Relaxed crystal structures

AgBiGeTe3 (Imm2), relaxed in r2SCAN+rVV10:
{"group": "Imm2", "cell": {"a": 4.316, "b": 6.073, "c": 12.956}, "sites": [["Ag", "2a", 0, 0, 0], ["Bi", "2a", 0, 0, 0.3378], ["Ge", "2a", 0, 0, 0.6752], ["Te", "2b", 0, 0.5, 0.0165], ["Te", "2b", 0, 0.5, 0.3364], ["Te", "2b", 0, 0.5, 0.6653]]}

AgPbSbTe3 (Imm2), relaxed in r2SCAN+rVV10:
{"group": "Imm2", "cell": {"a": 4.4, "b": 6.226, "c": 13.144}, "sites": [["Ag", "2a", 0, 0, 0], ["Pb", "2a", 0, 0, 0.3322], ["Sb", "2a", 0, 0, 0.6756], ["Te", "2b", 0, 0.5, 0.0178], ["Te", "2b", 0, 0.5, 0.3454], ["Te", "2b", 0, 0.5, 0.6606]]}

AgPbSbTe3 (P3m1), relaxed in r2SCAN+rVV10:
{"group": "P3m1", "cell": {"a": 4.395, "c": 10.811}, "sites": [["Ag", "1a", 0, 0, 0], ["Te", "1b", "1/3", "2/3", 0.1481], ["Pb", "1c", "2/3", "1/3", 0.3171], ["Te", "1a", 0, 0, 0.5207], ["Sb", "1b", "1/3", "2/3", 0.6837], ["Te", "1c", "2/3", "1/3", 0.8479]]}

AgPbSbTe3 (P3m1), relaxed in r2SCANh:
{"group": "P3m1", "cell": {"a": 4.406, "c": 10.95}, "sites": [["Ag", "1a", 0, 0, 0], ["Te", "1b", "1/3", "2/3", 0.1552], ["Pb", "1c", "2/3", "1/3", 0.3188], ["Te", "1a", 0, 0, 0.5295], ["Sb", "1b", "1/3", "2/3", 0.6875], ["Te", "1c", "2/3", "1/3", 0.8497]]}

Rb2AgNbTe4 (Fddd), relaxed in r2SCAN+rVV10:
{"group": "Fddd", "origin": 2, "cell": {"a": 6.374, "b": 14.574, "c": 25.87}, "sites": [["Rb", "16g", 0.125, 0.125, 0.4427], ["Ag", "8a", 0.125, 0.125, 0.125], ["Nb", "8b", 0.125, 0.125, 0.625], ["Te", "32h", 0.1045, 0.2689, 0.9348]]}
